Relaxed structures: Cmce BaB2Se6(001) on F-43m InP(100)

3 cells of BaB2Se6(001) on 8 of InP(100), with [100] along [001]; the film is strained by +4.3% and +2.0% in the plane and −1.1% along its normal. The learned potential PET-MAD placed the film on the substrate, for up to three pairs of terminations. DFT then relaxed up to 6 Å on each side of the interface, with the rest of the substrate held and the rest of the film rigid, and the same atoms of each slab alone.

The interface (24 B, 12 Ba, 64 In, 64 P and 72 Se atoms), relaxed in r2SCAN+rVV10:
236
Lattice="-8.3241 -8.3241 0 4.162 -12.4861 0 0 0 56" pbc="T T F"
In -0.001 -16.643 6.983
In -4.163 -12.481 6.983
In 4.161 -12.481 6.983
In -0.001 -8.319 6.983
P -4.161 -18.423 7.19
P -4.161 -14.865 7.188
P 0.001 -14.261 7.19
P 0.001 -10.702 7.188
P -4.161 -10.099 7.19
P -4.161 -6.54 7.188
P 0.001 -5.937 7.19
P 0.001 -2.378 7.188
In -2.084 -14.568 8.744
In -6.246 -10.406 8.744
In -2.08 -10.406 8.743
In 2.078 -10.406 8.744
In -6.242 -6.244 8.743
In -2.084 -6.244 8.744
In 2.082 -6.244 8.743
In -2.08 -2.082 8.743
P -2.074 -16.65 10.232
P -6.236 -12.488 10.232
P -2.088 -12.488 10.231
P 2.088 -12.488 10.232
P -6.25 -8.325 10.231
P -2.074 -8.326 10.232
P 2.074 -8.325 10.231
P -2.088 -4.163 10.231
In -4.162 -16.648 11.695
In -4.162 -12.486 11.695
In 0 -12.486 11.695
In -4.162 -8.324 11.695
In 0 -8.324 11.695
In -4.162 -4.162 11.695
In 0 -4.162 11.695
In 0 0 11.695
P -4.162 -18.729 13.166
P -4.162 -14.567 13.166
P 0 -14.567 13.166
P -4.162 -10.405 13.166
P 0 -10.405 13.166
P -4.162 -6.243 13.166
P 0 -6.243 13.166
P 0 -2.081 13.166
In -2.081 -14.567 14.638
In -6.243 -10.405 14.638
In -2.081 -10.405 14.638
In 2.081 -10.405 14.638
In -6.243 -6.243 14.638
In -2.081 -6.243 14.638
In 2.081 -6.243 14.638
In -2.081 -2.081 14.638
P -2.081 -16.648 16.11
P -6.243 -12.486 16.11
P -2.081 -12.486 16.11
P 2.081 -12.486 16.11
P -6.243 -8.324 16.11
P -2.081 -8.324 16.11
P 2.081 -8.324 16.11
P -2.081 -4.162 16.11
In -4.162 -16.648 17.581
In -4.162 -12.486 17.581
In 0 -12.486 17.581
In -4.162 -8.324 17.581
In 0 -8.324 17.581
In -4.162 -4.162 17.581
In 0 -4.162 17.581
In 0 0 17.581
P -4.162 -18.729 19.052
P -4.162 -14.567 19.052
P 0 -14.567 19.052
P -4.162 -10.405 19.052
P 0 -10.405 19.052
P -4.162 -6.243 19.052
P 0 -6.243 19.052
P 0 -2.081 19.052
In -2.081 -14.567 20.524
In -6.243 -10.405 20.524
In -2.081 -10.405 20.524
In 2.081 -10.405 20.524
In -6.243 -6.243 20.524
In -2.081 -6.243 20.524
In 2.081 -6.243 20.524
In -2.081 -2.081 20.524
P -2.081 -16.648 21.995
P -6.243 -12.486 21.995
P -2.081 -12.486 21.995
P 2.081 -12.486 21.995
P -6.243 -8.324 21.995
P -2.081 -8.324 21.995
P 2.081 -8.324 21.995
P -2.081 -4.162 21.995
In -4.162 -16.648 23.467
In -4.162 -12.486 23.467
In 0 -12.486 23.467
In -4.162 -8.324 23.467
In 0 -8.324 23.467
In -4.162 -4.162 23.467
In 0 -4.162 23.467
In 0 0 23.467
P -4.139 -18.731 24.937
P -4.198 -14.565 24.947
P -0.004 -14.561 24.937
P 0.008 -10.414 24.909
P -4.172 -6.253 24.921
P 0.027 -6.227 24.911
P -4.21 -10.404 24.955
P 0.013 -2.084 24.968
In -2.105 -14.59 26.404
In -2.083 -10.375 26.363
In 2.091 -10.375 26.391
In -6.228 -6.259 26.444
In -2.06 -6.218 26.353
In -2.086 -2.086 26.433
In -6.261 -10.427 26.525
In 2.049 -6.227 26.471
P -2.399 -12.46 27.921
P -1.683 -8.282 27.867
P 1.763 -8.347 27.945
P -2.478 -4.198 27.924
P -1.806 -16.655 27.961
P 2.352 -12.457 27.972
P -6.065 -12.519 28.111
P -6.446 -8.306 28.075
In -0.027 -12.444 28.173
In -4.045 -8.335 28.291
In -4.185 -16.649 28.385
In -0.138 -4.107 28.527
Se -1.418 -2.193 30.847
Se -4.391 -15.953 31.125
Se -3.044 -9.164 31.131
Se -1.037 -16.154 31.226
Se -1.543 -5.518 31.188
Se -4.256 -19.287 31.27
Se -6.501 -10.51 31.342
Se 0.319 -9.221 31.262
Se -2.863 -12.421 31.396
B -1.865 -3.723 32.179
B -4.712 -17.6 32.35
B -2.723 -15.715 32.336
B -1.39 -8.779 32.328
B 0.029 -1.8 32.265
B -3.317 -10.708 32.46
Ba 1.804 -5.423 32.538
Ba 0.433 -12.471 32.577
Ba -5.194 -6.898 32.564
Se 0.476 -16.04 33.11
Se 4.024 -12.442 33.162
Se 1.745 -9.237 33.201
Se -1.421 -6.9 33.17
Se -2.79 -13.899 33.284
Se -5.174 -10.64 33.333
Se -0.487 -3.244 33.695
Se -3.259 -17.141 33.795
Se -1.832 -10.18 33.838
Se -5.921 -14.441 35.955
Se 1.016 -13.054 35.955
Se -4.534 -7.504 35.955
Se -3.64 -20.139 36.435
Se -0.222 -16.716 36.426
Se -2.253 -13.202 36.435
Se -5.772 -11.167 36.426
Se 1.165 -9.779 36.426
Se -0.866 -6.265 36.435
Ba -3.671 -16.678 37.374
B -0.453 -13.465 37.383
B -5.505 -12.966 37.375
B 1.431 -11.579 37.375
Ba -2.284 -9.741 37.374
B -6.003 -7.916 37.383
B 0.934 -6.529 37.383
B -4.118 -6.029 37.375
Ba -0.897 -2.804 37.374
Se -0.18 -15.265 38.327
Se -3.711 -13.236 38.333
Se 3.226 -11.848 38.333
Se -5.73 -9.715 38.327
Se 1.207 -8.328 38.327
Se -2.323 -6.299 38.333
Se -0.04 -11.987 38.802
Se -5.589 -6.438 38.802
Se 1.348 -5.051 38.802
Se -4.2 -16.153 41.052
Se -2.812 -9.216 41.052
Se -1.425 -2.279 41.052
Se -4.348 -19.43 41.523
Se -0.933 -16.007 41.523
Se -2.96 -12.493 41.523
Se -6.483 -10.457 41.523
Se 0.454 -9.07 41.523
Se -1.573 -5.557 41.523
B -4.615 -17.629 42.47
B -2.73 -15.741 42.478
Ba -6.442 -13.903 42.471
Ba 0.495 -12.515 42.471
B -3.227 -10.693 42.47
B -1.343 -8.804 42.478
Ba -5.055 -6.966 42.471
B -1.84 -3.756 42.47
B 0.044 -1.867 42.478
Se 0.523 -15.986 43.42
Se -2.999 -13.939 43.43
Se 3.938 -12.552 43.43
Se -5.026 -10.437 43.42
Se 1.911 -9.049 43.42
Se -1.612 -7.002 43.43
Se -3.143 -17.219 43.895
Se -1.756 -10.282 43.895
Se -0.369 -3.346 43.895
Se -6.072 -14.31 46.106
Se 0.864 -12.922 46.106
Se -4.685 -7.373 46.106
Se -3.732 -20.331 46.738
Se -0.055 -16.653 46.739
Se -2.345 -13.395 46.738
Se -5.604 -11.104 46.739
Se 1.333 -9.716 46.739
Se -0.957 -6.458 46.738
Ba -3.725 -16.655 47.248
Ba -2.338 -9.719 47.248
Ba -0.951 -2.782 47.248
B -0.492 -13.44 47.625
B -5.558 -12.957 47.625
B 1.379 -11.57 47.625
B -6.041 -7.891 47.625
B 0.896 -6.503 47.625
B -4.171 -6.02 47.625
Se 0.023 -15.161 48.612
Se -3.836 -13.464 48.618
Se 3.101 -12.076 48.618
Se -5.526 -9.612 48.612
Se 1.411 -8.224 48.612
Se -2.448 -6.527 48.618
Se -0.151 -11.909 48.963
Se -5.701 -6.36 48.963
Se 1.236 -4.973 48.963

The strained slab of Cmce BaB2Se6(001) alone (24 B, 12 Ba and 72 Se atoms), relaxed in r2SCAN+rVV10:
108
Lattice="-8.3241 -8.3241 0 4.162 -12.4861 0 0 0 32" pbc="T T F"
Se -4.336 -15.999 6.999
Se -2.949 -9.062 6.999
Se -1.562 -2.125 6.999
Se -4.186 -19.259 7.333
Se -1.076 -16.147 7.332
Se -2.8 -12.322 7.334
Se -6.625 -10.596 7.332
Se 0.312 -9.211 7.331
Se -1.41 -5.385 7.333
B -4.676 -17.531 8.334
B -2.804 -15.659 8.334
B -3.289 -10.594 8.334
B -1.416 -8.722 8.333
B -1.901 -3.657 8.334
B -0.029 -1.785 8.334
Ba 0.412 -12.421 8.672
Ba -5.138 -6.872 8.672
Ba 1.801 -5.483 8.672
Se 0.407 -16.089 9.216
Se -2.859 -13.805 9.218
Se 4.077 -12.417 9.218
Se -5.143 -10.537 9.217
Se 1.794 -9.151 9.216
Se -1.471 -6.869 9.217
Se -3.292 -17.042 9.839
Se -1.904 -10.105 9.839
Se -0.517 -3.168 9.839
Se -5.945 -14.376 12.029
Se 0.992 -12.988 12.029
Se -4.558 -7.439 12.029
Se -3.664 -20.073 12.509
Se -0.246 -16.651 12.5
Se -2.277 -13.137 12.509
Se -5.796 -11.101 12.5
Se 1.141 -9.714 12.5
Se -0.889 -6.2 12.509
Ba -3.695 -16.613 13.448
B -5.529 -12.901 13.45
B 1.408 -11.514 13.45
Ba -2.308 -9.676 13.448
B -4.142 -5.964 13.45
Ba -0.92 -2.739 13.448
B -0.477 -13.4 13.457
B -6.027 -7.851 13.457
B 0.91 -6.463 13.457
Se -0.204 -15.199 14.401
Se -3.734 -13.171 14.408
Se 3.203 -11.783 14.408
Se -5.753 -9.65 14.401
Se 1.183 -8.263 14.401
Se -2.347 -6.234 14.408
Se -0.064 -11.922 14.876
Se -5.613 -6.373 14.876
Se 1.324 -4.986 14.876
Se -4.223 -16.087 17.126
Se -2.836 -9.151 17.126
Se -1.449 -2.214 17.126
Se -4.372 -19.365 17.597
Se -0.957 -15.941 17.597
Se -2.984 -12.428 17.597
Se -6.506 -10.392 17.597
Se 0.43 -9.005 17.597
Se -1.597 -5.491 17.597
B -4.638 -17.564 18.544
Ba -6.466 -13.838 18.546
Ba 0.471 -12.45 18.546
B -3.251 -10.627 18.544
Ba -5.079 -6.901 18.546
B -1.864 -3.691 18.544
B -2.754 -15.675 18.552
B -1.367 -8.739 18.552
B 0.021 -1.802 18.552
Se 0.5 -15.921 19.494
Se -3.023 -13.874 19.504
Se 3.914 -12.486 19.504
Se -5.05 -10.371 19.494
Se 1.887 -8.984 19.494
Se -1.635 -6.937 19.504
Se -3.167 -17.154 19.97
Se -1.78 -10.217 19.97
Se -0.392 -3.28 19.97
Se -6.096 -14.244 22.18
Se 0.841 -12.857 22.18
Se -4.709 -7.308 22.18
Se -3.756 -20.266 22.812
Se -0.079 -16.588 22.813
Se -2.369 -13.329 22.812
Se -5.628 -11.038 22.813
Se 1.309 -9.651 22.813
Se -0.981 -6.392 22.812
Ba -3.749 -16.59 23.322
Ba -2.362 -9.653 23.322
Ba -0.974 -2.716 23.322
B -0.515 -13.375 23.699
B -5.582 -12.892 23.699
B 1.355 -11.504 23.699
B -6.065 -7.825 23.699
B 0.872 -6.438 23.699
B -4.195 -5.955 23.699
Se 0 -15.096 24.687
Se -3.859 -13.399 24.692
Se 3.077 -12.011 24.692
Se -5.55 -9.547 24.687
Se 1.387 -8.159 24.687
Se -2.472 -6.462 24.692
Se -0.175 -11.844 25.037
Se -5.725 -6.295 25.037
Se 1.212 -4.907 25.037

The interface (24 B, 12 Ba, 64 In, 64 P and 72 Se atoms), relaxed in r2SCAN+rVV10:
236
Lattice="-8.3241 -8.3241 0 4.162 -12.4861 0 0 0 57.6" pbc="T T F"
P -4.158 -14.622 7.148
P 0.004 -10.46 7.148
P -4.158 -6.298 7.148
P 0.004 -2.136 7.148
In -5.768 -14.561 8.97
In -2.56 -14.557 8.98
In -6.722 -10.395 8.98
In -1.606 -10.399 8.97
In 1.603 -10.395 8.98
In -5.768 -6.237 8.97
In -2.56 -6.233 8.98
In -1.606 -2.075 8.97
P -2.081 -16.643 10.378
P -6.243 -12.481 10.378
P -2.086 -12.478 10.381
P 2.081 -12.481 10.378
P -6.248 -8.316 10.381
P -2.081 -8.319 10.378
P 2.076 -8.316 10.381
P -2.086 -4.154 10.381
In -4.165 -20.785 11.877
In -4.164 -16.673 11.873
In -0.003 -16.623 11.877
In -4.165 -12.461 11.877
In -0.002 -12.511 11.873
In -4.164 -8.349 11.873
In -0.003 -8.299 11.877
In -0.002 -4.187 11.873
P -4.162 -18.729 13.341
P -4.162 -14.567 13.341
P 0 -14.567 13.341
P -4.162 -10.405 13.341
P 0 -10.405 13.341
P -4.162 -6.243 13.341
P 0 -6.243 13.341
P 0 -2.081 13.341
In -2.081 -14.567 14.813
In -6.243 -10.405 14.813
In -2.081 -10.405 14.813
In 2.081 -10.405 14.813
In -6.243 -6.243 14.813
In -2.081 -6.243 14.813
In 2.081 -6.243 14.813
In -2.081 -2.081 14.813
P -2.081 -16.648 16.284
P -6.243 -12.486 16.284
P -2.081 -12.486 16.284
P 2.081 -12.486 16.284
P -6.243 -8.324 16.284
P -2.081 -8.324 16.284
P 2.081 -8.324 16.284
P -2.081 -4.162 16.284
In -4.162 -16.648 17.756
In -4.162 -12.486 17.756
In 0 -12.486 17.756
In -4.162 -8.324 17.756
In 0 -8.324 17.756
In -4.162 -4.162 17.756
In 0 -4.162 17.756
In 0 0 17.756
P -4.162 -18.729 19.227
P -4.162 -14.567 19.227
P 0 -14.567 19.227
P -4.162 -10.405 19.227
P 0 -10.405 19.227
P -4.162 -6.243 19.227
P 0 -6.243 19.227
P 0 -2.081 19.227
In -2.081 -14.567 20.699
In -6.243 -10.405 20.699
In -2.081 -10.405 20.699
In 2.081 -10.405 20.699
In -6.243 -6.243 20.699
In -2.081 -6.243 20.699
In 2.081 -6.243 20.699
In -2.081 -2.081 20.699
P -2.081 -16.648 22.17
P -6.243 -12.486 22.17
P -2.081 -12.486 22.17
P 2.081 -12.486 22.17
P -6.243 -8.324 22.17
P -2.081 -8.324 22.17
P 2.081 -8.324 22.17
P -2.081 -4.162 22.17
In -4.162 -16.648 23.642
In -4.162 -12.486 23.642
In 0 -12.486 23.642
In -4.162 -8.324 23.642
In 0 -8.324 23.642
In -4.162 -4.162 23.642
In 0 -4.162 23.642
In 0 0 23.642
P -4.162 -18.729 25.113
P -4.162 -14.567 25.113
P 0 -14.567 25.113
P -4.162 -10.405 25.113
P 0 -10.405 25.113
P -4.162 -6.243 25.113
P 0 -6.243 25.113
P 0 -2.081 25.113
In -2.099 -10.324 26.474
In -2.068 -18.661 26.578
In -6.239 -14.558 26.575
In -2.073 -14.603 26.563
In 2.093 -10.488 26.619
In -2.093 -6.122 26.581
In -6.269 -10.472 26.651
In -2.067 -2.098 26.662
P -2.026 -12.419 27.817
P -2.142 -8.27 27.931
P -6.372 -8.265 28.042
P 1.977 -8.332 28.033
P -1.874 -16.609 28.115
P -6.055 -12.581 28.233
P -2.15 -4.136 28.206
P 2.049 -12.523 28.267
In -4.118 -16.843 29.137
In -4.233 -8.715 29.279
In 0.044 -4.772 29.298
In -0.155 -9.015 29.43
In -0.158 -11.883 29.542
In -4.158 -20.435 29.691
In -3.763 -12.262 29.661
In -0.019 -16.272 30.18
P -1.674 -13.773 30.548
P -0.808 -6.833 30.647
P -4.018 -10.296 31.068
P -4.269 -18.299 31.157
Se -2.068 -18.491 31.739
Se -7.235 -9.252 31.932
Se -2.979 -7.197 32.417
Se 0.291 -7.298 32.6
Se 1.981 -12.934 32.667
Se -0.43 -4.083 32.711
Se -1.387 -14.299 32.803
Se -4.743 -14.033 32.834
Se -1.361 -11.01 32.906
B -6.445 -7.578 33.009
B -0.332 -0.838 33.43
B -1.459 -7.659 33.742
B 0.275 -5.63 33.833
B -3.128 -14.658 34.005
B -1.024 -12.662 34.047
Ba -3.826 -4.396 34.035
Ba -4.706 -11 34.054
Ba 2.248 -9.695 34.066
Se -4.72 -7.712 34.107
Se -0.159 -2.55 34.522
Se -3.674 -20.131 34.578
Se -3.171 -16.513 34.63
Se -6.222 -13.982 34.723
Se -1.365 -9.431 34.71
Se 0.872 -12.874 34.793
Se -1.143 -6.236 35.249
Se -2.495 -13.158 35.418
Se 0.214 -15.884 37.425
Se -5.336 -10.335 37.425
Se 1.601 -8.948 37.425
Se -3.449 -17.123 37.896
Se -5.484 -13.604 37.905
Se 1.452 -12.216 37.905
Se -2.062 -10.186 37.896
Se -4.097 -6.667 37.905
Se -0.674 -3.249 37.896
B -5.248 -16.856 38.846
Ba -2.023 -13.635 38.844
B -3.861 -9.919 38.846
Ba -7.573 -8.085 38.844
Ba -0.636 -6.698 38.844
B -2.474 -2.983 38.846
B -5.747 -11.804 38.853
B 1.189 -10.417 38.853
B -4.36 -4.867 38.853
Se -1.997 -17.081 39.797
Se -5.518 -15.061 39.803
Se 1.419 -13.674 39.803
Se -0.61 -10.144 39.797
Se -4.131 -8.124 39.803
Se 0.777 -3.207 39.797
Se -4.27 -11.391 40.272
Se 2.667 -10.003 40.272
Se -2.882 -4.454 40.272
Se -1.498 -14.163 42.522
Se -7.047 -8.614 42.522
Se -0.111 -7.226 42.522
Se -2.739 -17.833 42.993
Se -4.776 -14.311 42.993
Se 2.161 -12.924 42.993
Se -1.352 -10.897 42.993
Se -3.388 -7.375 42.993
Se 0.035 -3.96 42.993
B -2.975 -14.578 43.94
B -1.086 -12.694 43.948
Ba -4.798 -10.856 43.941
Ba 2.139 -9.469 43.941
B -1.587 -7.641 43.94
B -6.636 -7.144 43.948
B 0.301 -5.757 43.948
Ba -3.41 -3.919 43.941
B -0.2 -0.705 43.94
Se -2.719 -16.377 44.89
Se -6.221 -14.35 44.9
Se 0.716 -12.962 44.9
Se -1.331 -9.44 44.89
Se -4.834 -7.413 44.9
Se 0.056 -2.503 44.89
Se -3.952 -20.043 45.366
Se -2.565 -13.107 45.366
Se -1.177 -6.17 45.366
Se 0.345 -16.036 47.576
Se -5.204 -10.486 47.576
Se 1.732 -9.099 47.576
Se -3.386 -16.955 48.209
Se -5.677 -13.695 48.208
Se 1.26 -12.308 48.208
Se -1.998 -10.018 48.209
Se -4.289 -6.759 48.208
Se -0.611 -3.081 48.209
Ba -2.001 -13.689 48.718
Ba -7.55 -8.139 48.718
Ba -0.613 -6.752 48.718
B -5.239 -16.909 49.095
B -5.722 -11.842 49.095
B 1.214 -10.455 49.095
B -3.852 -9.972 49.095
B -4.335 -4.906 49.095
B -2.465 -3.035 49.095
Se -1.894 -16.877 50.083
Se -5.746 -15.187 50.088
Se 1.191 -13.799 50.088
Se -0.507 -9.94 50.083
Se -4.359 -8.25 50.088
Se 0.881 -3.003 50.083
Se -4.191 -11.502 50.433
Se 2.745 -10.115 50.433
Se -2.804 -4.565 50.433
